Relaxed point defects in KLaTe2 (R-3m)

Each is one defect in a periodic cell, named by the atoms that it adds and removes. Nearby atoms may have rearranged, and its site needn't be the most stable one. Unless it was free, the lattice is the bulk crystal's, which may come from another functional.

One interstitial H atom (HK12La12Te24, charge +1), loosely relaxed in r2SCAN+rVV10:
49
Lattice="-9.3711 2.7052 -8.0738 -2.3428 -9.4682 -8.0738 -11.7138 1.3526 8.0738" pbc="T T T"
La -11.678 -3.937 -12.237
Te -7.084 -6.776 -10.365
Te -14.008 -2.753 -10.357
Te -11.792 -6.779 -10.261
Te -9.395 -2.71 -10.347
K -18.708 -5.392 -8.114
K -11.719 -1.359 -8.093
K -14.131 -5.384 -7.996
K -9.341 -5.372 -8.041
Te -21.08 -4.023 -5.857
Te -14.119 -0.028 -5.874
Te -9.371 0.02 -5.851
Te -9.376 -8.112 -5.835
Te -4.65 -8.116 -5.809
Te -16.426 -4.048 -5.81
Te -11.722 -4.047 -5.828
Te -7.004 -4.032 -5.803
La -11.81 1.285 -4.166
La -6.923 1.342 -4.242
La -7.024 -6.762 -4.063
La -9.376 -2.696 -4.066
La -16.384 -6.747 -4.02
La -11.707 -6.747 -4.044
La -18.734 -2.692 -4.023
La -14.074 -2.716 -4.043
La -4.691 -2.691 -3.999
La -16.415 1.36 -4.038
Te -14.053 -5.396 -2.256
Te -9.355 -5.39 -2.285
Te -16.395 -1.343 -2.26
Te -11.706 -1.326 -2.3
Te -7.069 -1.23 -2.283
Te -18.727 2.724 -2.251
Te -14.014 2.705 -2.297
Te -2.353 -1.341 -2.246
H -8.36 1.382 -1.994
K -14.059 -8.098 -0.03
K -16.415 -4.049 -0.02
K -11.705 -4.028 -0.035
K -7.057 -4.046 -0.038
K -18.741 -0.01 -0.03
K -14.024 0.017 -0.049
K -4.692 0.022 -0.008
K -9.438 -0.084 0.097
Te -14.059 -2.637 2.235
Te -16.34 1.321 2.206
Te -9.387 -2.713 2.275
Te -11.723 1.365 2.267
La -11.702 -1.317 4.061
